Relaxed structures: P63/mmc Hf(0001) on P-3m1 Ti2O(01-11)

7 cells of Hf(0001) on 4 of Ti2O(01-11), with [1-100] along [1-213]; the film is strained by +3.5% and +1.1% in the plane and −0.9% along its normal. The learned potential PET-MAD placed the film on the substrate, for up to three pairs of terminations. DFT then relaxed up to 6 Å on each side of the interface, with the rest of the substrate held and the rest of the film rigid, and the same atoms of each slab alone.

The interface (Hf35O24Ti48), relaxed in r2SCAN+rVV10:
107
Lattice="-1.4741 5.4488 0 -10.3184 -5.4488 0 0 0 38.4" pbc="T T F"
O -10.315 -4.791 7.318
O -8.841 0.658 7.318
O -5.893 0.658 7.318
O -2.945 0.658 7.318
Ti -8.84 -3.376 7.408
Ti -7.366 2.073 7.408
Ti -4.418 2.073 7.408
Ti -1.47 2.073 7.408
Ti -10.321 -0.86 7.653
Ti -7.373 -0.86 7.653
Ti -4.425 -0.86 7.653
Ti -2.951 4.588 7.653
Ti -10.318 -4.605 9.551
Ti -8.844 0.844 9.551
Ti -5.895 0.844 9.551
Ti -2.947 0.844 9.551
O -10.32 -0.68 9.716
O -7.372 -0.68 9.716
O -4.424 -0.68 9.716
O -1.475 -0.68 9.716
Ti -8.848 -2.188 9.845
Ti -5.9 -2.188 9.845
Ti -4.426 3.261 9.845
Ti -1.478 3.261 9.845
Ti -10.318 -0.322 11.807
Ti -7.37 -0.322 11.807
Ti -4.422 -0.322 11.807
Ti -1.474 -0.322 11.807
O -8.844 -1.86 11.94
O -5.896 -1.86 11.94
O -4.422 3.589 11.94
O -1.474 3.589 11.94
Ti -10.318 -3.404 12.084
Ti -7.37 -3.404 12.084
Ti -5.896 2.044 12.084
Ti -2.948 2.044 12.084
Ti -8.844 -1.512 14.051
Ti -5.896 -1.512 14.051
Ti -2.948 -1.512 14.051
Ti -1.474 3.937 14.051
O -10.315 -3.058 14.194
O -7.367 -3.052 14.208
O -5.896 2.4 14.212
O -2.949 2.396 14.206
Ti -8.836 -4.59 14.322
Ti -7.366 0.864 14.329
Ti -4.421 0.865 14.328
Ti -1.469 0.86 14.321
Ti -10.298 -2.746 16.305
Ti -7.379 -2.721 16.341
Ti -2.939 2.74 16.33
Ti -5.917 2.757 16.343
O -4.426 1.216 16.444
O -1.468 1.184 16.44
O -8.833 -4.279 16.452
O -7.376 1.198 16.464
Ti -1.465 5.09 16.532
Ti -8.836 -0.329 16.555
Ti -5.897 -0.301 16.566
Ti -2.943 -0.309 16.558
Ti -8.839 -4.095 18.643
O -2.932 0.02 18.635
Ti -1.358 1.435 18.595
Ti -7.382 1.453 18.642
Ti -4.441 1.51 18.578
O -1.475 5.286 18.569
Ti -10.308 -1.602 18.736
O -8.848 -0.132 18.719
O -5.896 -0.02 18.715
Ti -7.348 -1.547 18.777
Ti -4.419 -1.466 18.806
Ti -3.027 3.895 18.816
Hf -2.78 0.699 20.926
Hf -8.931 -0.176 21.034
Hf -5.853 0.235 21.018
Hf -9.888 -3.244 21.186
Hf -6.635 -2.769 21.22
Hf -4.885 3.083 21.183
Hf -1.627 4.534 21.18
Hf -8.035 -4.035 23.62
Hf -7.187 -0.912 23.621
Hf -4.039 -0.186 23.564
Hf -0.902 0.655 23.607
Hf -6.297 2.101 23.632
Hf -3.064 2.944 23.575
Hf -10.306 -1.611 23.653
Hf -9.794 -3.512 26.063
Hf -6.635 -2.733 26.063
Hf -8.951 -0.398 26.063
Hf -5.793 0.38 26.063
Hf -2.634 1.159 26.063
Hf -4.95 3.494 26.063
Hf -1.792 4.273 26.063
Hf -8.004 -4.04 28.608
Hf -10.321 -1.704 28.608
Hf -7.162 -0.926 28.608
Hf -4.003 -0.148 28.608
Hf -0.845 0.631 28.608
Hf -6.32 2.188 28.608
Hf -3.161 2.966 28.608
Hf -9.806 -3.513 30.996
Hf -6.648 -2.734 30.996
Hf -8.964 -0.399 30.996
Hf -5.805 0.379 30.996
Hf -2.647 1.158 30.996
Hf -4.963 3.493 30.996
Hf -1.804 4.271 30.996

The strained slab of P63/mmc Hf(0001) alone (Hf35), relaxed in r2SCAN+rVV10:
35
Lattice="-1.4741 5.4488 0 -10.3184 -5.4488 0 0 0 23.04" pbc="T T F"
Hf -9.822 -3.624 6.663
Hf -6.662 -2.846 6.664
Hf -8.979 -0.513 6.664
Hf -5.82 0.267 6.664
Hf -2.662 1.045 6.664
Hf -4.978 3.38 6.663
Hf -1.818 4.157 6.665
Hf -8.022 -4.154 8.994
Hf -10.338 -1.819 8.996
Hf -7.18 -1.04 8.995
Hf -4.021 -0.262 8.995
Hf -0.862 0.517 8.994
Hf -6.337 2.073 8.995
Hf -3.179 2.852 8.995
Hf -9.804 -3.62 11.519
Hf -6.646 -2.842 11.519
Hf -8.962 -0.507 11.519
Hf -5.803 0.272 11.519
Hf -2.644 1.05 11.519
Hf -4.961 3.385 11.519
Hf -1.802 4.164 11.519
Hf -8.015 -4.148 14.064
Hf -10.331 -1.813 14.064
Hf -7.172 -1.035 14.064
Hf -4.014 -0.256 14.064
Hf -0.855 0.522 14.064
Hf -6.33 2.079 14.064
Hf -3.171 2.857 14.064
Hf -9.817 -3.621 16.451
Hf -6.658 -2.843 16.451
Hf -8.974 -0.508 16.451
Hf -5.816 0.271 16.451
Hf -2.657 1.049 16.451
Hf -4.973 3.384 16.451
Hf -1.815 4.163 16.451
